Relaxed structures from a DFT study of these cases:
- Si in place of one Cu atom in the top plane of the Cu(100) surface
- Si in place of one Cu atom 1.8 Å below the Cu(100) surface
- Si in place of one Cu atom 3.6 Å below the Cu(100) surface
- Si in place of one Cu atom 5.4 Å below the Cu(100) surface

They can include metastable forms, forms that only their symmetry keeps from distorting, and reference structures, such as a clean host or a free molecule. Many lattices were held, and may come from another functional. Learned potentials proposed many of the starting structures, and made any amorphous part.

A slab (62 Cu and 1 Si atoms), relaxed in rev-vdW-DF2 with the first 18 atoms held:
63
Lattice="7.6515 0 0 0 7.6515 0 0 0 24.3" pbc="T T F"
Cu 1.275 1.275 5.5
Cu 3.826 1.275 5.5
Cu 6.376 1.275 5.5
Cu 1.275 3.826 5.5
Cu 3.826 3.826 5.5
Cu 6.376 3.826 5.5
Cu 1.275 6.376 5.5
Cu 3.826 6.376 5.5
Cu 6.376 6.376 5.5
Cu 0 0 7.303
Cu 2.55 0 7.303
Cu 5.101 0 7.303
Cu 0 2.55 7.303
Cu 2.55 2.55 7.303
Cu 5.101 2.55 7.303
Cu 0 5.101 7.303
Cu 2.55 5.101 7.303
Cu 5.101 5.101 7.303
Cu 1.273 1.273 9.114
Cu 3.827 1.274 9.115
Cu 6.375 1.275 9.116
Cu 1.273 3.828 9.115
Cu 3.827 3.828 9.115
Cu 6.375 3.826 9.116
Cu 1.275 6.375 9.116
Cu 3.825 6.375 9.116
Cu 6.375 6.375 9.115
Cu 2.548 0.003 10.917
Cu 5.099 -0.001 10.927
Cu 7.651 -0.001 10.927
Cu 0.003 2.548 10.917
Cu 2.549 2.549 10.916
Cu 5.096 2.549 10.917
Cu 2.549 5.096 10.917
Cu 5.099 5.099 10.928
Cu 7.651 5.099 10.927
Cu 1.274 1.274 12.737
Cu 3.822 1.274 12.736
Cu 6.373 1.281 12.725
Cu 1.274 3.822 12.736
Cu 3.822 3.822 12.736
Cu 6.373 3.814 12.725
Cu 1.281 6.374 12.725
Cu 3.814 6.374 12.725
Cu 6.373 6.374 12.73
Cu 2.545 2.545 14.535
Cu 5.098 5.098 14.525
Cu 7.648 5.098 14.525
Cu 5.098 7.648 14.525
Cu 7.648 7.649 14.526
Cu 5.106 2.546 14.557
Cu 7.637 2.546 14.558
Cu 2.546 5.107 14.557
Cu 2.546 7.637 14.558
Cu 6.37 1.228 16.332
Cu 1.281 1.281 16.307
Cu 3.809 1.282 16.306
Cu 1.282 3.809 16.306
Cu 3.809 3.81 16.305
Cu 6.371 3.864 16.331
Cu 1.227 6.37 16.332
Cu 3.863 6.371 16.33
Si 6.373 6.373 16.279

A slab (62 Cu and 1 Si atoms), relaxed in rev-vdW-DF2 with the first 18 atoms held:
63
Lattice="7.6515 0 0 0 7.6515 0 0 0 24.3" pbc="T T F"
Cu 1.275 1.275 5.5
Cu 3.826 1.275 5.5
Cu 6.376 1.275 5.5
Cu 1.275 3.826 5.5
Cu 3.826 3.826 5.5
Cu 6.376 3.826 5.5
Cu 1.275 6.376 5.5
Cu 3.826 6.376 5.5
Cu 6.376 6.376 5.5
Cu 0 0 7.303
Cu 2.55 0 7.303
Cu 5.101 0 7.303
Cu 0 2.55 7.303
Cu 2.55 2.55 7.303
Cu 5.101 2.55 7.303
Cu 0 5.101 7.303
Cu 2.55 5.101 7.303
Cu 5.101 5.101 7.303
Cu 1.276 1.276 9.111
Cu 3.826 1.274 9.116
Cu 6.376 1.276 9.111
Cu 1.274 3.826 9.116
Cu 3.826 3.826 9.121
Cu 6.377 3.826 9.116
Cu 1.276 6.376 9.111
Cu 3.826 6.378 9.116
Cu 6.376 6.376 9.111
Cu 0 0 10.914
Cu 2.548 0 10.924
Cu 5.104 0 10.924
Cu 0 2.548 10.924
Cu 2.546 2.546 10.923
Cu 5.105 2.546 10.923
Cu 0 5.104 10.924
Cu 2.546 5.105 10.923
Cu 5.105 5.105 10.923
Cu 3.826 1.281 12.727
Cu 1.281 3.826 12.727
Cu 3.826 3.826 12.72
Cu 6.371 3.826 12.727
Cu 3.826 6.371 12.727
Cu 1.272 1.273 12.751
Cu 6.379 1.273 12.751
Cu 1.273 6.379 12.751
Cu 6.379 6.379 12.751
Si 0 0.001 14.542
Cu 2.56 0 14.541
Cu 5.092 0.001 14.541
Cu 0 2.56 14.541
Cu 2.563 2.564 14.544
Cu 5.088 2.564 14.544
Cu 0 5.092 14.541
Cu 2.564 5.088 14.544
Cu 5.088 5.088 14.544
Cu 1.275 1.276 16.28
Cu 3.825 1.279 16.309
Cu 6.376 1.276 16.281
Cu 1.279 3.826 16.309
Cu 3.826 3.826 16.322
Cu 6.373 3.827 16.309
Cu 1.276 6.376 16.281
Cu 3.826 6.373 16.309
Cu 6.376 6.377 16.28

A slab (62 Cu and 1 Si atoms), relaxed in rev-vdW-DF2 with the first 18 atoms held:
63
Lattice="7.6515 0 0 0 7.6515 0 0 0 24.3" pbc="T T F"
Cu 1.275 1.275 5.5
Cu 3.826 1.275 5.5
Cu 6.376 1.275 5.5
Cu 1.275 3.826 5.5
Cu 3.826 3.826 5.5
Cu 6.376 3.826 5.5
Cu 1.275 6.376 5.5
Cu 3.826 6.376 5.5
Cu 6.376 6.376 5.5
Cu 0 0 7.303
Cu 2.55 0 7.303
Cu 5.101 0 7.303
Cu 0 2.55 7.303
Cu 2.55 2.55 7.303
Cu 5.101 2.55 7.303
Cu 0 5.101 7.303
Cu 2.55 5.101 7.303
Cu 5.101 5.101 7.303
Cu 1.276 1.276 9.095
Cu 3.825 1.276 9.115
Cu 6.377 1.276 9.114
Cu 1.276 3.826 9.115
Cu 3.823 3.823 9.121
Cu 6.379 3.823 9.121
Cu 1.276 6.377 9.114
Cu 3.823 6.379 9.121
Cu 6.379 6.38 9.12
Cu 0.006 0.006 10.929
Cu 2.547 0.006 10.929
Cu 5.103 0.004 10.927
Cu 0.006 2.547 10.929
Cu 2.547 2.547 10.93
Cu 5.102 2.549 10.928
Cu 0.003 5.103 10.927
Cu 2.549 5.103 10.928
Cu 5.102 5.103 10.919
Si 1.276 1.277 12.73
Cu 3.823 1.278 12.74
Cu 6.381 1.278 12.741
Cu 1.277 3.823 12.74
Cu 3.839 3.839 12.737
Cu 6.367 3.839 12.738
Cu 1.277 6.381 12.741
Cu 3.839 6.368 12.738
Cu 6.368 6.368 12.738
Cu 2.543 2.544 14.549
Cu 2.55 5.103 14.55
Cu 0.011 0.011 14.552
Cu 2.544 0.011 14.551
Cu 5.103 0.004 14.552
Cu 0.01 2.544 14.552
Cu 5.103 2.55 14.55
Cu 0.003 5.104 14.552
Cu 5.103 5.103 14.56
Cu 1.278 1.278 16.347
Cu 3.829 1.278 16.315
Cu 6.375 1.278 16.316
Cu 1.278 3.831 16.315
Cu 3.822 3.823 16.302
Cu 6.38 3.823 16.303
Cu 1.278 6.376 16.316
Cu 3.823 6.381 16.303
Cu 6.381 6.381 16.304

A slab (62 Cu and 1 Si atoms), relaxed in rev-vdW-DF2 with the first 18 atoms held:
63
Lattice="7.6515 0 0 0 7.6515 0 0 0 24.3" pbc="T T F"
Cu 1.275 1.275 5.5
Cu 3.826 1.275 5.5
Cu 6.376 1.275 5.5
Cu 1.275 3.826 5.5
Cu 3.826 3.826 5.5
Cu 6.376 3.826 5.5
Cu 1.275 6.376 5.5
Cu 3.826 6.376 5.5
Cu 6.376 6.376 5.5
Cu 0 0 7.303
Cu 2.55 0 7.303
Cu 5.101 0 7.303
Cu 0 2.55 7.303
Cu 2.55 2.55 7.303
Cu 5.101 2.55 7.303
Cu 0 5.101 7.303
Cu 2.55 5.101 7.303
Cu 5.101 5.101 7.303
Cu 1.275 1.275 9.124
Cu 3.826 1.275 9.113
Cu 6.377 1.275 9.124
Cu 1.275 3.826 9.113
Cu 3.826 3.826 9.107
Cu 6.376 3.826 9.112
Cu 1.275 6.377 9.124
Cu 3.826 6.377 9.113
Cu 6.377 6.377 9.124
Si 0 0.001 10.922
Cu 2.548 0 10.922
Cu 5.103 0 10.922
Cu 0 2.548 10.922
Cu 2.562 2.562 10.923
Cu 5.09 2.562 10.923
Cu 0 5.104 10.922
Cu 2.561 5.09 10.923
Cu 5.09 5.09 10.923
Cu 1.273 1.273 12.722
Cu 3.826 1.273 12.732
Cu 6.379 1.273 12.722
Cu 1.273 3.826 12.732
Cu 3.826 3.826 12.738
Cu 6.378 3.826 12.732
Cu 1.273 6.379 12.722
Cu 3.826 6.379 12.732
Cu 6.379 6.379 12.722
Cu 2.547 0 14.546
Cu 5.105 0 14.546
Cu 0 2.547 14.546
Cu 2.547 2.547 14.539
Cu 5.105 2.547 14.539
Cu 0 5.105 14.546
Cu 2.547 5.105 14.538
Cu 5.105 5.105 14.538
Cu 0 0 14.566
Cu 1.279 1.28 16.307
Cu 3.826 1.277 16.301
Cu 6.372 1.279 16.307
Cu 1.277 3.827 16.301
Cu 3.826 3.827 16.291
Cu 6.375 3.827 16.301
Cu 1.28 6.373 16.307
Cu 3.826 6.375 16.301
Cu 6.373 6.372 16.307
